Relaxed structures: F-43m YNiSb(100) on I4/mmm Ca4Sb2O(001)

2 cells of YNiSb(100) on 2 of Ca4Sb2O(001), with [001] along [1-10]; the film is strained by +4.8% and +4.8% in the plane and −1.9% along its normal. The learned potential PET-MAD placed the film on the substrate, for up to three pairs of terminations. DFT then relaxed up to 6 Å on each side of the interface, with the rest of the substrate held and the rest of the film rigid, and the same atoms of each slab alone.

The interface (24 Ca, 14 Ni, 6 O, 26 Sb and 14 Y atoms), relaxed in r2SCAN+rVV10:
84
Lattice="4.679 4.679 0 -4.679 4.679 0 0 0 57.6" pbc="T T F"
Ca 0 0 6.921
Ca 0 4.679 6.921
Sb 2.336 2.341 7.157
Sb 2.336 7.02 7.157
Ca 0.001 2.338 9.448
Ca -2.341 4.676 9.447
O 0 4.677 9.39
Ca 2.338 4.676 9.447
Ca 0.001 7.017 9.448
O 0 9.356 9.39
Sb -2.339 2.34 11.714
Sb 2.339 2.339 11.714
Ca 0 0 12.137
Ca 0 4.679 12.137
Ca -2.339 2.34 14.891
Ca 2.339 2.339 14.891
Sb 0 0 15.313
Sb 0 4.679 15.313
O -2.339 2.34 17.577
Ca 0 2.339 17.577
O 2.339 2.339 17.577
Ca -2.339 4.679 17.577
Ca 2.339 4.679 17.577
Ca 0 7.019 17.577
Sb 0 0 19.841
Sb 0 4.679 19.841
Ca -2.339 2.34 20.263
Ca 2.339 2.339 20.263
Ca 0 0 23.017
Ca 0 4.679 23.017
Sb -2.339 2.34 23.439
Sb 2.339 2.339 23.439
Ca 0 2.34 25.719
Ca -2.34 4.679 25.675
O 0 4.702 25.666
Ca 2.339 4.679 25.675
Ca 0 7.019 25.653
O 0 9.335 25.666
Sb -2.234 2.34 27.984
Sb 2.233 2.34 27.984
Ca 0 4.799 28.253
Ca 0 9.238 28.253
Ni -0.001 2.34 29.801
Y -2.242 7.018 31.163
Y 2.24 7.019 31.163
Sb -0.001 0.113 31.276
Sb -0.001 4.566 31.276
Ni -2.341 4.679 32.765
Ni 2.338 4.679 32.765
Y -0.002 0.012 34.333
Y -0.002 4.666 34.333
Sb -2.322 7.018 34.296
Sb 2.319 7.018 34.296
Ni -0.002 2.339 35.863
Ni -0.002 7.018 35.863
Y 2.338 2.339 37.411
Sb -0.002 4.678 37.411
Sb 4.677 4.679 37.411
Y 2.338 7.018 37.411
Ni -2.341 4.678 38.96
Ni 2.338 4.678 38.96
Sb 2.338 2.339 40.508
Y -0.002 4.678 40.508
Y 4.677 4.679 40.508
Sb 2.338 7.018 40.508
Ni -0.002 2.339 42.057
Ni -0.002 7.018 42.057
Y 2.338 2.339 43.605
Sb -0.002 4.678 43.605
Sb 4.677 4.679 43.605
Y 2.338 7.018 43.605
Ni -2.341 4.678 45.153
Ni 2.338 4.678 45.153
Sb -2.341 2.354 46.691
Y 0.011 4.68 46.701
Y 4.666 4.681 46.702
Sb -2.34 7.005 46.692
Ni -0.003 2.342 48.229
Ni -0.004 7.02 48.228
Y -2.339 2.455 49.749
Sb 0.006 4.687 49.832
Sb 4.666 4.685 49.833
Y -2.341 6.919 49.752
Ni 2.335 4.682 50.714

The strained slab of F-43m YNiSb(100) alone (14 Ni, 14 Sb and 14 Y atoms), relaxed in r2SCAN+rVV10:
42
Lattice="4.679 4.679 0 -4.679 4.679 0 0 0 33.6" pbc="T T F"
Ni -0.002 2.337 6.647
Sb -0.003 4.674 7.472
Sb 4.676 4.679 7.472
Y -2.232 7.017 7.549
Y 2.226 7.017 7.549
Ni -2.343 4.676 9.096
Ni 2.337 4.676 9.096
Y -0.003 0.01 10.602
Y -0.003 4.661 10.602
Sb -2.333 7.015 10.612
Sb 2.327 7.015 10.612
Ni -0.002 2.336 12.155
Ni -0.002 7.014 12.155
Sb -0.002 4.675 13.704
Y -2.342 7.014 13.704
Y 2.337 7.014 13.704
Sb -0.002 9.354 13.704
Ni -2.342 4.675 15.252
Ni 2.337 4.675 15.252
Y -0.002 4.675 16.8
Sb -2.342 7.014 16.8
Sb 2.337 7.014 16.8
Y -0.002 9.354 16.8
Ni -0.002 2.336 18.349
Ni -0.002 7.014 18.349
Sb -0.002 4.675 19.897
Y -2.342 7.014 19.897
Y 2.337 7.014 19.897
Sb -0.002 9.354 19.897
Ni -2.342 4.675 21.445
Ni 2.337 4.675 21.445
Sb -2.342 2.351 22.983
Y 0.01 4.676 22.993
Y 4.666 4.677 22.994
Sb -2.34 7.002 22.984
Ni -0.004 2.339 24.521
Ni -0.004 7.016 24.52
Y -2.34 2.452 26.041
Y -2.341 6.915 26.044
Sb 0.006 4.684 26.124
Sb 4.665 4.681 26.125
Ni 2.334 4.678 27.006
